Relaxed structures: R-3m KPrO2(10-14) on F-43m ZnS(110)

3 cells of KPrO2(10-14) on 4 of ZnS(110), with [20-2-1] along [1-10]; the film is strained by +1.3% and −1.8% in the plane and +0.4% along its normal. The learned potential PET-MAD placed the film on the substrate, for up to three pairs of terminations. DFT then relaxed up to 6 Å on each side of the interface, with the rest of the substrate held and the rest of the film rigid, and the same atoms of each slab alone.

The interface (21 K, 42 O, 21 Pr, 40 S and 40 Zn atoms), relaxed in r2SCAN+rVV10:
164
Lattice="7.595 0 0 0 10.7409 0 0 0 50.4" pbc="T T F"
S 3.796 4.121 7.194
S 7.593 4.121 7.194
S 3.796 9.491 7.194
S 7.593 9.491 7.194
Zn 1.896 3.067 7.759
Zn 5.693 3.067 7.759
Zn 1.896 8.438 7.759
Zn 5.693 8.438 7.759
Zn 0.002 5.366 9.134
Zn 3.799 5.366 9.134
Zn 0.002 10.737 9.134
Zn 3.799 10.737 9.134
S 1.9 1.343 9.236
S 5.697 1.343 9.236
S 1.9 6.714 9.236
S 5.697 6.714 9.236
Zn 1.9 2.696 11.142
Zn 5.697 2.696 11.142
S 0.001 4.047 11.093
S 3.799 4.047 11.093
Zn 1.9 8.066 11.142
Zn 5.697 8.066 11.142
S 0.001 9.418 11.093
S 3.799 9.418 11.093
Zn 0 0 13.013
Zn 3.798 0 13.013
S 1.899 1.343 13.013
S 5.696 1.343 13.013
Zn 0 5.37 13.013
Zn 3.798 5.37 13.013
S 1.899 6.713 13.013
S 5.696 6.713 13.013
Zn 1.899 2.685 14.912
Zn 5.696 2.685 14.912
S 0 4.028 14.912
S 3.798 4.028 14.912
Zn 1.899 8.056 14.912
Zn 5.696 8.056 14.912
S 0 9.398 14.912
S 3.798 9.398 14.912
Zn 0 0 16.81
Zn 3.798 0 16.81
S 1.899 1.343 16.81
S 5.696 1.343 16.81
Zn 0 5.37 16.81
Zn 3.798 5.37 16.81
S 1.899 6.713 16.81
S 5.696 6.713 16.81
Zn 1.899 2.685 18.709
Zn 5.696 2.685 18.709
S 0 4.028 18.709
S 3.798 4.028 18.709
Zn 1.899 8.056 18.709
Zn 5.696 8.056 18.709
S 0 9.398 18.709
S 3.798 9.398 18.709
Zn 3.798 0.014 20.617
Zn 7.589 0.059 20.555
S 1.914 1.374 20.621
S 5.675 1.377 20.619
Zn 7.588 5.326 20.608
S 1.898 6.662 20.569
S 5.691 6.666 20.574
Zn 3.798 5.302 20.698
Zn 1.93 8.108 22.372
Zn 5.657 8.066 22.415
S 7.584 9.388 22.391
S 7.578 3.893 22.496
S 3.802 9.412 22.515
Zn 5.56 2.626 22.605
Zn 2.011 2.674 22.574
S 3.798 4.124 22.742
Zn 7.571 5.69 23.821
Zn 7.576 0.326 23.917
S 1.818 6.846 24.277
S 5.759 6.842 24.347
S 1.948 1.278 24.426
S 5.616 1.25 24.462
Zn 3.798 5.751 24.727
Zn 3.803 10.408 24.652
O 3.564 9.543 26.38
K 5.846 3.785 26.732
O 3.657 5.678 26.68
Pr 2.046 7.625 27.105
Pr 2.074 3.942 27.222
K 5.932 7.662 27.153
Pr 2.075 0.512 27.278
K 5.86 0.454 27.31
O 3.618 2.236 27.433
O 0.526 5.849 27.442
O 0.44 2.224 27.51
O 0.506 9.365 27.479
O 2.039 7.603 29.499
O 1.94 4.045 29.57
O 1.953 0.413 29.662
K 4.166 5.749 29.747
Pr 0.314 5.812 29.795
Pr 0.296 2.237 29.861
K 4.101 2.271 29.924
Pr 0.349 9.374 29.852
K 4.135 9.4 29.937
O 6.286 7.607 30.034
O 6.311 0.407 30.059
O 6.32 4.036 30.073
O 0.177 2.216 32.292
O 0.177 5.796 32.292
O 0.177 9.376 32.292
K 2.346 0.444 32.488
Pr 6.146 0.44 32.486
K 2.346 4.024 32.488
Pr 6.146 4.021 32.486
K 2.346 7.604 32.488
Pr 6.146 7.601 32.486
O 4.514 2.246 32.679
O 4.514 5.826 32.679
O 4.514 9.406 32.679
O 5.977 0.425 34.915
O 5.977 4.006 34.915
O 5.977 7.586 34.915
K 0.55 2.234 35.11
Pr 4.35 2.23 35.109
K 0.55 5.814 35.11
Pr 4.35 5.811 35.109
K 0.55 9.395 35.11
Pr 4.35 9.391 35.109
O 2.718 0.456 35.302
O 2.718 4.036 35.302
O 2.718 7.616 35.302
O 4.181 2.216 37.538
O 4.181 5.796 37.538
O 4.181 9.376 37.538
Pr 2.554 0.44 37.732
K 6.349 0.444 37.733
Pr 2.554 4.021 37.732
K 6.349 4.024 37.733
Pr 2.554 7.601 37.732
K 6.349 7.604 37.733
O 0.922 2.246 37.925
O 0.922 5.826 37.925
O 0.922 9.406 37.925
O 2.347 0.444 40.175
O 2.347 4.025 40.175
O 2.347 7.605 40.175
Pr 0.743 2.234 40.418
K 4.503 2.236 40.365
Pr 0.743 5.814 40.418
K 4.503 5.817 40.365
Pr 0.743 9.395 40.418
K 4.503 9.397 40.365
O 6.684 0.447 40.621
O 6.684 4.027 40.621
O 6.684 7.607 40.621
O 0.494 2.232 42.791
O 0.494 5.813 42.791
O 0.494 9.393 42.791
Pr 6.404 0.445 42.981
O 4.906 2.231 43.044
Pr 6.404 4.026 42.981
O 4.906 5.811 43.044
Pr 6.404 7.606 42.981
O 4.906 9.391 43.044
K 2.718 0.448 43.154
K 2.718 4.028 43.154
K 2.718 7.609 43.154

The strained slab of R-3m KPrO2(10-14) alone (21 K, 42 O and 21 Pr atoms), relaxed in r2SCAN+rVV10:
84
Lattice="7.595 0 0 0 10.7409 0 0 0 30.24" pbc="T T F"
K 5.866 0.402 7.13
K 5.866 3.982 7.13
K 5.866 7.562 7.13
O 3.671 2.191 7.237
O 3.671 5.771 7.237
O 3.671 9.352 7.237
Pr 2.163 0.401 7.357
Pr 2.163 3.981 7.357
Pr 2.163 7.562 7.357
O 0.483 2.191 7.469
O 0.483 5.771 7.469
O 0.483 9.351 7.469
O 1.916 0.401 9.657
O 1.916 3.981 9.657
O 1.916 7.561 9.657
Pr 0.247 2.191 9.842
Pr 0.247 5.771 9.842
Pr 0.247 9.351 9.842
K 4.099 2.193 9.897
K 4.099 5.773 9.897
K 4.099 9.354 9.897
O 6.255 0.4 10.063
O 6.255 3.981 10.063
O 6.255 7.561 10.063
O 0.111 2.179 12.303
O 0.111 5.76 12.303
O 0.111 9.34 12.303
K 2.279 0.407 12.498
Pr 6.08 0.404 12.497
K 2.279 3.988 12.498
Pr 6.08 3.984 12.497
K 2.279 7.568 12.498
Pr 6.08 7.565 12.497
O 4.447 2.209 12.69
O 4.447 5.79 12.69
O 4.447 9.37 12.69
O 5.91 0.389 14.925
O 5.91 3.969 14.925
O 5.91 7.55 14.925
K 0.483 2.198 15.121
Pr 4.284 2.194 15.12
K 0.483 5.778 15.121
Pr 4.284 5.774 15.12
K 0.483 9.358 15.121
Pr 4.284 9.355 15.12
O 2.651 0.419 15.312
O 2.651 4 15.312
O 2.651 7.58 15.312
O 4.114 2.179 17.548
O 4.114 5.76 17.548
O 4.114 9.34 17.548
Pr 2.488 0.404 17.742
K 6.282 0.407 17.744
Pr 2.488 3.984 17.742
K 6.282 3.988 17.744
Pr 2.488 7.565 17.742
K 6.282 7.568 17.744
O 0.855 2.209 17.935
O 0.855 5.79 17.935
O 0.855 9.37 17.935
O 2.28 0.408 20.185
O 2.28 3.988 20.185
O 2.28 7.569 20.185
Pr 0.677 2.198 20.429
K 4.436 2.2 20.376
Pr 0.677 5.778 20.429
K 4.436 5.78 20.376
Pr 0.677 9.358 20.429
K 4.436 9.361 20.376
O 6.617 0.41 20.631
O 6.617 3.991 20.631
O 6.617 7.571 20.631
O 0.427 2.196 22.802
O 0.427 5.776 22.802
O 0.427 9.357 22.802
Pr 6.338 0.409 22.991
Pr 6.338 3.989 22.991
Pr 6.338 7.57 22.991
O 4.839 2.194 23.055
O 4.839 5.775 23.055
O 4.839 9.355 23.055
K 2.651 0.412 23.165
K 2.651 3.992 23.165
K 2.651 7.572 23.165
